Relaxed crystal structures

MnOsAs (P-62m), relaxed in PBE:
{"group": "P-62m", "cell": {"a": 6.481, "c": 3.7}, "sites": [["Mn", "3f", 0.4056, 0, 0], ["Os", "3g", 0.7412, 0, 0.5], ["As", "1a", 0, 0, 0], ["As", "2d", "1/3", "2/3", 0.5]]}
